Relaxed structures from a DFT study of these cases:
- the reaction MoO2Cl2 → MoO2Cl* + Cl* at a full inhibitor layer of 3-hexyne (bound by hexyne + H* → C6H11*; 2.5 per nm²), less one molecule per cell, on amorphous HfO2 with 6.7 OH per nm²
- the reaction O-H* + MoO2Cl2 → O-MoO2Cl* + HCl at a full inhibitor layer of 3-hexyne (bound by hexyne + H* → C6H11*; 2.5 per nm²), less one molecule per cell, on amorphous HfO2 with 6.7 OH per nm²
- the reaction O-[C6H11]* + MoO2Cl2 → O-MoOCl2(O[C6H11])* at a full inhibitor layer of 3-hexyne (bound by hexyne + H* → C6H11*; 2.5 per nm²), less one molecule per cell, on amorphous HfO2 with 6.7 OH per nm²
- MoO2Cl2 adsorbed on a full inhibitor layer of 3-hexyne (bound by hexyne + H* → C6H11*; 2.5 per nm²), less one molecule per cell, on amorphous HfO2 with 6.7 OH per nm²
- the reaction O-[C6H11]* + MoO2Cl2 → O-MoOCl2(O[C6H11])* at a full inhibitor layer of 3-hexyne (bound by hexyne + H* → C6H11*; 2.5 per nm²) on amorphous HfO2 with 6.7 OH per nm²
- the reaction MoO2Cl2 → MoO2Cl* + Cl* at a full inhibitor layer of 3-hexyne (bound by hexyne + H* → C6H11*; 2.5 per nm²) on amorphous HfO2 with 6.7 OH per nm²
- MoO2Cl2 adsorbed on a full inhibitor layer of 3-hexyne (bound by hexyne + H* → C6H11*; 2.5 per nm²) on amorphous HfO2 with 6.7 OH per nm²
- the reaction O-H* + MoO2Cl2 → O-MoO2Cl* + HCl at a full inhibitor layer of 3-hexyne (bound by hexyne + H* → C6H11*; 2.5 per nm²) on amorphous HfO2 with 6.7 OH per nm²

They can include metastable forms and reference structures, such as a clean host or a free molecule. Learned potentials proposed many of the starting structures, and made any amorphous part.

A slab (C12Cl2H34Hf28MoO65), relaxed in r2SCAN+rVV10 with the first 49 atoms held:
142
Lattice="11.0452 0 0 -0.3012 10.8186 0 0 0 30" pbc="T T F"
H 3.936 6.808 6
O 4.147 7.473 6.655
H 0.503 1.544 7.021
H 2.618 3.776 7.005
O 1.034 0.885 7.479
O 1.971 3.436 7.627
H 6.892 8.544 7.691
O 1.544 9.102 7.87
O 9.528 8.735 8.066
Hf 3.057 7.979 8.209
H 4.377 10.627 8.22
O 2.018 6.307 8.3
O 4.565 9.685 8.312
O 6.901 8.257 8.61
Hf -0.088 9.996 8.559
O 10.165 4.413 8.75
Hf 2.333 1.742 8.914
O 4.261 1.958 8.916
Hf 1.026 4.792 8.981
H 6.879 6.044 8.958
O 9.872 0.572 9.287
O 6.962 5.309 9.578
O 7.571 2.533 9.751
Hf 8.725 8.243 9.782
O 1.72 0.124 9.932
Hf 5.617 9.168 10.042
O 1.548 3.061 10.13
Hf 8.717 4.309 10.109
O 3.958 7.954 10.117
Hf 5.618 2.347 10.356
O 9.403 6.454 10.389
O 10.53 9.066 10.431
O 5.564 0.263 10.567
Hf 8.797 1.012 10.78
O 7.66 9.826 10.836
O 0.983 5.385 10.872
O 5.046 4.194 10.951
O 6.887 7.56 10.973
O 9.74 2.813 11.216
Hf 6.206 5.764 11.69
O 1.466 8.172 11.661
Hf 0.733 10.249 11.7
Hf -0.152 6.857 11.828
Hf 0.517 3.438 11.92
O 7.726 4.499 11.956
O 4.279 2.079 12.061
O 6.846 1.814 12.203
Hf 3.387 7.977 12.179
O 5.192 9.052 12.168
O 9.932 0.161 12.278
O 0.95 1.463 12.301
O 4.157 6.11 12.336
Hf 5.165 0.302 12.645
O 10.261 5.051 12.572
O 2.806 10.178 12.555
Hf 4.001 3.999 12.742
O 9.421 8.087 12.807
Hf 7.382 8.691 12.763
O 2.09 3.798 13.198
O 6.745 6.877 13.469
O 6.687 10.454 13.519
Hf 7.454 3.119 13.609
O 5.735 4.234 13.612
O 0.449 9.897 13.714
O 0.456 6.793 13.923
Hf 10.772 1.066 13.979
O -0.064 3.183 14.138
O 3.066 8.119 14.246
O 8.847 1.735 14.253
O 4.447 0.184 14.542
Hf 10.202 5.117 14.548
Hf 2.263 10.131 14.739
O 8.271 4.721 14.762
Hf 10.168 8.605 14.751
O 1.662 1.204 14.916
H 5.756 4.912 14.885
O 7.924 8.748 14.863
O 6.535 1.893 15.068
O 3.062 5.15 15.066
Hf 7.916 0.153 15.168
Hf 1.824 3.25 15.224
O 3.838 2.857 15.404
Hf 7.465 6.673 15.401
Hf 1.988 6.886 15.372
O 9.621 10.51 15.35
O 9.501 6.821 15.55
O 5.847 5.363 15.805
O 0.996 8.648 15.843
O 0.653 5.053 15.996
Hf 4.951 1.338 16.134
O 3.112 10.7 16.698
O 6.608 0.045 16.794
Hf 4.211 4.703 16.803
Cl 10.896 2.334 16.982
O 3.204 6.627 17.049
O 7.019 7.408 17.161
O 2.283 3.823 17.411
H 6.237 10.092 17.411
H 2.582 10.616 17.495
O 4.962 2.82 17.636
H 9.549 8.343 17.559
O 9.611 4.997 17.887
H 2.417 3.087 18.022
Mo 0.242 4.796 17.959
H 3.175 6.949 17.955
H 4.896 8.506 17.988
H 7.174 4.542 18.314
C 6.893 8.037 18.329
H 9.021 9.845 18.35
H 5.561 2.995 18.396
O 0.834 6.308 18.438
C 9.286 8.797 18.517
O 4.77 5.334 18.633
C 5.733 8.638 18.673
H 8.536 2.352 18.769
H 10.182 8.765 19.137
H 4.875 0.327 19.215
C 8.139 8.02 19.166
C 6.803 4.386 19.326
H 8.433 6.971 19.282
H 3.397 9.859 19.527
C 5.555 4.824 19.598
H 7.228 1.661 19.741
C 8.113 2.306 19.776
C 4.314 10.328 19.895
Cl 0.568 3.659 19.95
C 5.443 9.305 19.989
H 7.93 8.414 20.161
H 3.491 3.173 20.329
C 7.747 3.711 20.268
H 8.854 1.833 20.423
H 8.671 4.294 20.353
H 6.337 9.798 20.381
H 5.162 8.55 20.737
C 4.885 4.722 20.941
H 4.092 10.768 20.868
H 4.141 5.52 21.002
H 4.944 2.56 21.129
C 4.205 3.365 21.133
H 7.321 3.651 21.272
H 5.61 4.886 21.741
H 3.657 3.323 22.075

A slab (C12Cl2H34Hf28MoO65), relaxed in r2SCAN+rVV10 with the first 49 atoms held:
142
Lattice="11.0452 0 0 -0.3012 10.8186 0 0 0 30" pbc="T T F"
H 3.936 6.808 6
O 4.147 7.473 6.655
H 0.503 1.544 7.021
H 2.618 3.776 7.005
O 1.034 0.885 7.479
O 1.971 3.436 7.627
H 6.892 8.544 7.691
O 1.544 9.102 7.87
O 9.528 8.735 8.066
Hf 3.057 7.979 8.209
H 4.377 10.627 8.22
O 2.018 6.307 8.3
O 4.565 9.685 8.312
O 6.901 8.257 8.61
Hf -0.088 9.996 8.559
O 10.165 4.413 8.75
Hf 2.333 1.742 8.914
O 4.261 1.958 8.916
Hf 1.026 4.792 8.981
H 6.879 6.044 8.958
O 9.872 0.572 9.287
O 6.962 5.309 9.578
O 7.571 2.533 9.751
Hf 8.725 8.243 9.782
O 1.72 0.124 9.932
Hf 5.617 9.168 10.042
O 1.548 3.061 10.13
Hf 8.717 4.309 10.109
O 3.958 7.954 10.117
Hf 5.618 2.347 10.356
O 9.403 6.454 10.389
O 10.53 9.066 10.431
O 5.564 0.263 10.567
Hf 8.797 1.012 10.78
O 7.66 9.826 10.836
O 0.983 5.385 10.872
O 5.046 4.194 10.951
O 6.887 7.56 10.973
O 9.74 2.813 11.216
Hf 6.206 5.764 11.69
O 1.466 8.172 11.661
Hf 0.733 10.249 11.7
Hf -0.152 6.857 11.828
Hf 0.517 3.438 11.92
O 7.726 4.499 11.956
O 4.279 2.079 12.061
O 6.846 1.814 12.203
Hf 3.387 7.977 12.179
O 5.192 9.052 12.168
O 9.935 0.16 12.278
O 0.951 1.464 12.304
O 4.157 6.111 12.335
Hf 5.165 0.302 12.645
O 10.263 5.053 12.575
O 2.806 10.178 12.558
Hf 4.002 3.998 12.742
O 9.422 8.087 12.809
Hf 7.383 8.692 12.763
O 2.09 3.799 13.195
O 6.746 6.876 13.468
O 6.688 10.456 13.518
Hf 7.458 3.123 13.604
O 5.74 4.239 13.599
O 0.451 9.899 13.717
O 0.458 6.794 13.926
Hf 10.777 1.067 13.982
O -0.06 3.186 14.136
O 8.851 1.737 14.247
O 3.068 8.12 14.251
O 4.452 0.175 14.546
Hf 10.205 5.119 14.553
Hf 2.265 10.129 14.741
O 8.274 4.721 14.763
Hf 10.166 8.604 14.753
O 1.668 1.206 14.92
H 5.75 4.913 14.869
O 7.92 8.747 14.864
O 6.536 1.906 15.064
O 3.059 5.15 15.06
Hf 7.918 0.161 15.164
Hf 1.825 3.255 15.218
O 3.848 2.865 15.385
Hf 7.465 6.669 15.397
Hf 1.988 6.883 15.373
O 9.62 10.508 15.354
O 9.503 6.825 15.555
O 5.842 5.358 15.79
O 0.998 8.648 15.846
O 0.652 5.053 16.006
Hf 4.95 1.345 16.128
O 3.113 10.707 16.708
O 6.614 0.07 16.788
Hf 4.213 4.695 16.798
Cl 10.867 2.334 16.955
O 3.187 6.599 17.057
O 7.015 7.387 17.157
O 2.284 3.806 17.41
H 6.207 10.087 17.365
H 4.825 8.524 17.485
H 2.554 10.654 17.488
O 4.906 2.793 17.657
O 9.609 5.023 17.889
H 3.192 6.963 17.948
H 2.439 3.07 18.016
Mo 0.232 4.768 17.967
H 9.426 8.026 17.954
H 7.153 4.242 18.25
C 6.671 8.025 18.274
H 5.495 2.954 18.426
C 5.472 8.643 18.355
O 0.868 6.243 18.499
H 8.932 9.636 18.524
O 4.885 5.345 18.576
H 8.546 2.165 18.826
C 9.058 8.588 18.814
H 2.793 8.856 19.008
C 6.833 4.248 19.293
C 7.743 7.989 19.322
H 4.737 10.407 19.336
C 4.855 9.33 19.533
C 5.665 4.872 19.562
H 7.905 6.936 19.58
H 9.828 8.543 19.586
C 8.138 2.187 19.839
H 7.246 1.552 19.858
Cl 0.502 3.561 19.924
C 3.476 8.749 19.858
H 3.548 7.683 20.091
H 7.412 8.506 20.223
C 7.795 3.622 20.25
H 8.726 4.202 20.273
H 3.013 5.13 20.355
H 5.502 9.257 20.41
H 8.885 1.75 20.504
H 3.014 9.251 20.711
H 3.604 3.568 20.92
C 5.107 5.135 20.93
C 3.669 4.648 21.081
H 5.141 6.222 21.085
H 7.4 3.629 21.269
H 5.747 4.691 21.692
H 3.28 4.861 22.078

A slab (C12H34Hf28O63), relaxed in r2SCAN+rVV10 with the first 49 atoms held:
137
Lattice="11.0452 0 0 -0.3012 10.8186 0 0 0 30" pbc="T T F"
H 3.936 6.808 6
O 4.147 7.473 6.655
H 0.503 1.544 7.021
H 2.618 3.776 7.005
O 1.034 0.885 7.479
O 1.971 3.436 7.627
H 6.892 8.544 7.691
O 1.544 9.102 7.87
O 9.528 8.735 8.066
Hf 3.057 7.979 8.209
H 4.377 10.627 8.22
O 2.018 6.307 8.3
O 4.565 9.685 8.312
O 6.901 8.257 8.61
Hf -0.088 9.996 8.559
O 10.165 4.413 8.75
Hf 2.333 1.742 8.914
O 4.261 1.958 8.916
Hf 1.026 4.792 8.981
H 6.879 6.044 8.958
O 9.872 0.572 9.287
O 6.962 5.309 9.578
O 7.571 2.533 9.751
Hf 8.725 8.243 9.782
O 1.72 0.124 9.932
Hf 5.617 9.168 10.042
O 1.548 3.061 10.13
Hf 8.717 4.309 10.109
O 3.958 7.954 10.117
Hf 5.618 2.347 10.356
O 9.403 6.454 10.389
O 10.53 9.066 10.431
O 5.564 0.263 10.567
Hf 8.797 1.012 10.78
O 7.66 9.826 10.836
O 0.983 5.385 10.872
O 5.046 4.194 10.951
O 6.887 7.56 10.973
O 9.74 2.813 11.216
Hf 6.206 5.764 11.69
O 1.466 8.172 11.661
Hf 0.733 10.249 11.7
Hf -0.152 6.857 11.828
Hf 0.517 3.438 11.92
O 7.726 4.499 11.956
O 4.279 2.079 12.061
O 6.846 1.814 12.203
Hf 3.387 7.977 12.179
O 5.192 9.052 12.168
O 9.951 0.167 12.267
O 0.978 1.475 12.337
O 4.173 6.116 12.328
Hf 5.166 0.305 12.642
O 10.289 5.038 12.587
O 2.791 10.18 12.555
Hf 4.03 4.002 12.776
O 9.407 8.096 12.807
Hf 7.383 8.685 12.755
O 2.087 3.878 13.145
O 6.757 6.87 13.471
O 6.704 10.454 13.487
Hf 7.476 3.131 13.599
O 5.782 4.276 13.603
O 0.446 9.902 13.729
O 0.409 6.859 13.908
Hf 10.783 1.059 13.985
O -0.074 3.152 14.207
O 3.021 8.108 14.249
O 8.859 1.738 14.286
O 4.452 0.101 14.539
Hf 10.238 5.148 14.571
O 8.285 4.706 14.822
Hf 10.16 8.6 14.759
Hf 2.251 10.083 14.757
H 5.748 4.94 14.904
O 7.91 8.745 14.873
O 6.519 1.869 14.995
O 3.185 5.2 14.997
Hf 7.904 0.146 15.145
O 1.564 1.223 15.062
Hf 1.851 3.321 15.139
O 3.893 2.874 15.232
Hf 7.462 6.653 15.388
Hf 1.931 6.795 15.374
O 9.616 10.516 15.388
O 9.5 6.829 15.597
O 0.745 5.033 15.821
O 5.834 5.376 15.829
O 0.991 8.62 15.862
Hf 4.924 1.354 16.062
O 3.1 10.729 16.706
O 6.6 0.084 16.768
Hf 4.176 4.642 16.781
O 2.351 3.539 17.221
O 2.98 6.44 17.161
O 7.063 7.346 17.195
H 6.16 10.079 17.302
H 2.779 0.032 17.43
H 4.783 8.4 17.379
O 5.085 2.824 17.532
H 1.682 4.101 17.629
H 3.135 6.87 18.007
H 9.403 8.095 18
C 6.641 8.053 18.236
C 5.406 8.606 18.248
H 5.683 3.003 18.285
H 7.215 4.682 18.391
H 8.856 9.74 18.35
O 4.743 5.263 18.638
C 8.995 8.743 18.778
H 2.712 8.807 18.837
H 4.602 10.412 19.089
C 7.678 8.181 19.314
C 6.811 4.411 19.366
C 4.746 9.357 19.364
C 5.519 4.741 19.594
H 9.737 8.822 19.574
H 7.849 7.177 19.716
C 3.376 8.767 19.706
H 8.265 2.942 19.856
H 3.2 3.357 19.928
H 9.383 5.206 19.986
H 3.476 7.723 20.017
H 7.306 8.799 20.132
C 7.769 3.792 20.338
H 5.373 9.36 20.257
H 2.891 9.315 20.516
H 4.454 2.361 20.664
C 3.867 3.274 20.788
C 8.846 4.763 20.829
C 4.785 4.495 20.884
H 4.184 5.387 21.088
H 7.234 3.376 21.195
H 8.399 5.579 21.401
H 9.576 4.259 21.467
H 3.258 3.165 21.688
H 5.483 4.38 21.714

A slab (C12Cl2H34Hf28MoO65), relaxed in r2SCAN+rVV10 with the first 49 atoms held:
142
Lattice="11.0452 0 0 -0.3012 10.8186 0 0 0 30" pbc="T T F"
H 3.936 6.808 6
O 4.147 7.473 6.655
H 0.503 1.544 7.021
H 2.618 3.776 7.005
O 1.034 0.885 7.479
O 1.971 3.436 7.627
H 6.892 8.544 7.691
O 1.544 9.102 7.87
O 9.528 8.735 8.066
Hf 3.057 7.979 8.209
H 4.377 10.627 8.22
O 2.018 6.307 8.3
O 4.565 9.685 8.312
O 6.901 8.257 8.61
Hf -0.088 9.996 8.559
O 10.165 4.413 8.75
Hf 2.333 1.742 8.914
O 4.261 1.958 8.916
Hf 1.026 4.792 8.981
H 6.879 6.044 8.958
O 9.872 0.572 9.287
O 6.962 5.309 9.578
O 7.571 2.533 9.751
Hf 8.725 8.243 9.782
O 1.72 0.124 9.932
Hf 5.617 9.168 10.042
O 1.548 3.061 10.13
Hf 8.717 4.309 10.109
O 3.958 7.954 10.117
Hf 5.618 2.347 10.356
O 9.403 6.454 10.389
O 10.53 9.066 10.431
O 5.564 0.263 10.567
Hf 8.797 1.012 10.78
O 7.66 9.826 10.836
O 0.983 5.385 10.872
O 5.046 4.194 10.951
O 6.887 7.56 10.973
O 9.74 2.813 11.216
Hf 6.206 5.764 11.69
O 1.466 8.172 11.661
Hf 0.733 10.249 11.7
Hf -0.152 6.857 11.828
Hf 0.517 3.438 11.92
O 7.726 4.499 11.956
O 4.279 2.079 12.061
O 6.846 1.814 12.203
Hf 3.387 7.977 12.179
O 5.192 9.052 12.168
O 9.968 0.182 12.258
O 1.003 1.492 12.354
O 4.183 6.137 12.354
Hf 5.171 0.313 12.649
O 10.282 5.048 12.608
O 2.783 10.189 12.574
Hf 4.04 3.945 12.815
O 9.411 8.114 12.816
Hf 7.379 8.684 12.757
O 2.064 4.046 13.132
O 6.795 6.878 13.479
O 6.713 10.461 13.484
Hf 7.461 3.166 13.59
O 5.802 4.366 13.618
O 0.442 9.906 13.733
O 0.413 6.858 13.92
Hf 10.761 1.064 13.986
O -0.057 3.15 14.183
O 8.841 1.772 14.308
O 3.002 8.096 14.254
O 4.478 0.055 14.555
Hf 10.257 5.142 14.596
O 3.848 2.759 14.662
Hf 10.146 8.624 14.753
Hf 2.256 10.091 14.755
O 6.463 1.902 14.934
O 8.296 4.716 14.865
H 5.72 5.045 14.937
O 7.896 8.752 14.901
O 1.532 1.213 15.078
Hf 1.878 3.303 15.057
Hf 7.848 0.194 15.152
O 3.214 5.191 15.164
Hf 7.497 6.701 15.413
Hf 1.9 6.832 15.379
O 9.578 10.535 15.363
O 9.532 6.844 15.608
O 0.797 4.988 15.831
Hf 4.767 1.515 15.946
O 5.808 5.514 15.856
O 0.982 8.627 15.872
O 3.376 -0.001 16.698
O 6.486 0.216 16.727
Hf 4.168 4.879 16.88
O 2.87 3.149 16.979
H 6.369 3.323 17.051
O 5.431 3.151 17.187
O 3.05 6.692 17.183
O 7.124 7.341 17.264
H 6.073 10.241 17.295
H 2.712 0.169 17.374
H 9.418 9.153 17.529
H 2.377 3.147 17.828
H 4.907 8.471 17.861
H 2.871 7.076 18.05
C 6.929 8.171 18.288
H 8.601 10.424 18.444
C 5.728 8.749 18.521
C 9.094 9.451 18.526
O 3.936 4.847 18.939
C 8.158 8.405 19.127
H 9.991 9.575 19.135
H 8.691 7.453 19.195
H 4.866 10.565 19.219
H 8.678 5.139 19.534
Cl 1.354 3.724 19.579
C 5.421 9.713 19.632
H 5.651 2.451 19.852
H 6.346 10.136 20.036
H 7.878 8.695 20.141
O 2.355 6.664 20.316
H 6.796 6.516 20.421
H 3.641 8.724 20.386
Mo 3.069 5.157 20.493
C 8.36 4.959 20.568
H 4.134 2.64 20.736
H 8.385 3.877 20.711
C 6.977 5.493 20.737
C 5.205 2.438 20.848
C 4.592 9.102 20.762
C 5.925 4.835 21.25
H 5.117 8.265 21.227
H 5.279 1.43 21.258
H 10.373 5.276 21.325
O 4.733 5.494 21.275
H 9.348 6.715 21.394
C 9.36 5.63 21.518
H 4.372 9.84 21.538
C 5.89 3.437 21.782
H 6.913 3.114 21.976
Cl 2.335 4.248 22.522
H 9.109 5.412 22.557
H 5.372 3.453 22.745

A slab (C12Cl2H34Hf28MoO65), relaxed in r2SCAN+rVV10 with the first 49 atoms held:
142
Lattice="11.0452 0 0 -0.3012 10.8186 0 0 0 30" pbc="T T F"
H 3.936 6.808 6
O 4.147 7.473 6.655
H 0.503 1.544 7.021
H 2.618 3.776 7.005
O 1.034 0.885 7.479
O 1.971 3.436 7.627
H 6.892 8.544 7.691
O 1.544 9.102 7.87
O 9.528 8.735 8.066
Hf 3.057 7.979 8.209
H 4.377 10.627 8.22
O 2.018 6.307 8.3
O 4.565 9.685 8.312
O 6.901 8.257 8.61
Hf -0.088 9.996 8.559
O 10.165 4.413 8.75
Hf 2.333 1.742 8.914
O 4.261 1.958 8.916
Hf 1.026 4.792 8.981
H 6.879 6.044 8.958
O 9.872 0.572 9.287
O 6.962 5.309 9.578
O 7.571 2.533 9.751
Hf 8.725 8.243 9.782
O 1.72 0.124 9.932
Hf 5.617 9.168 10.042
O 1.548 3.061 10.13
Hf 8.717 4.309 10.109
O 3.958 7.954 10.117
Hf 5.618 2.347 10.356
O 9.403 6.454 10.389
O 10.53 9.066 10.431
O 5.564 0.263 10.567
Hf 8.797 1.012 10.78
O 7.66 9.826 10.836
O 0.983 5.385 10.872
O 5.046 4.194 10.951
O 6.887 7.56 10.973
O 9.74 2.813 11.216
Hf 6.206 5.764 11.69
O 1.466 8.172 11.661
Hf 0.733 10.249 11.7
Hf -0.152 6.857 11.828
Hf 0.517 3.438 11.92
O 7.726 4.499 11.956
O 4.279 2.079 12.061
O 6.846 1.814 12.203
Hf 3.387 7.977 12.179
O 5.192 9.052 12.168
O 9.967 0.181 12.26
O 1.003 1.491 12.354
O 4.183 6.138 12.354
O 10.282 5.048 12.608
O 2.783 10.187 12.576
Hf 5.17 0.314 12.651
Hf 4.041 3.945 12.812
O 9.412 8.114 12.816
Hf 7.379 8.686 12.756
O 2.064 4.052 13.131
O 6.795 6.879 13.478
O 6.71 10.462 13.486
Hf 7.455 3.167 13.592
O 5.8 4.371 13.619
O 0.441 9.905 13.734
O 0.416 6.855 13.92
Hf 10.76 1.063 13.987
O -0.056 3.147 14.18
O 8.839 1.773 14.31
O 3.003 8.093 14.257
O 4.474 0.06 14.556
O 3.847 2.756 14.643
Hf 10.257 5.139 14.596
Hf 10.145 8.625 14.753
Hf 2.256 10.09 14.755
O 6.459 1.906 14.935
O 8.296 4.716 14.867
H 5.71 5.061 14.948
O 7.897 8.753 14.897
O 1.532 1.211 15.077
Hf 1.879 3.301 15.052
Hf 7.844 0.199 15.154
O 3.212 5.182 15.179
Hf 7.499 6.703 15.409
Hf 1.899 6.831 15.381
O 9.576 10.535 15.367
O 9.536 6.844 15.604
O 0.797 4.981 15.833
Hf 4.755 1.526 15.947
O 5.8 5.532 15.865
O 0.98 8.624 15.875
O 6.475 0.221 16.724
O 3.075 10.814 16.7
Hf 4.165 4.875 16.891
O 2.903 3.108 16.959
H 6.381 3.338 17.041
O 5.444 3.162 17.182
O 3.045 6.689 17.189
O 7.155 7.357 17.259
H 6.052 10.236 17.274
H 2.714 0.162 17.378
H 9.26 9.426 17.625
H 4.881 8.412 17.72
H 2.418 3.067 17.813
H 2.882 7.083 18.053
C 6.879 8.176 18.273
C 5.646 8.707 18.439
C 8.912 9.621 18.64
H 8.34 10.553 18.628
O 3.866 4.808 18.939
H 4.871 10.584 19.1
H 8.673 7.557 19.191
C 8.062 8.462 19.16
H 8.561 5.196 19.295
H 9.794 9.772 19.265
C 5.214 9.635 19.534
Cl 1.369 3.496 19.568
H 5.812 2.323 19.769
H 3.205 8.843 19.754
H 7.736 8.672 20.181
H 6.06 9.895 20.176
C 8.273 4.922 20.316
H 6.669 6.454 20.278
H 8.3 3.831 20.36
C 4.075 9.064 20.377
Mo 3.021 4.975 20.529
O 2.223 6.446 20.476
H 4.258 2.486 20.586
C 6.893 5.433 20.575
C 5.327 2.313 20.747
H 4.376 8.135 20.866
H 10.307 5.17 21.043
H 3.754 9.769 21.147
H 5.413 1.314 21.176
C 5.902 4.746 21.161
O 4.693 5.365 21.281
C 9.3 5.502 21.297
H 9.285 6.593 21.28
C 5.952 3.345 21.687
H 6.992 3.08 21.879
H 9.079 5.184 22.317
Cl 2.398 3.909 22.514
H 5.434 3.327 22.649
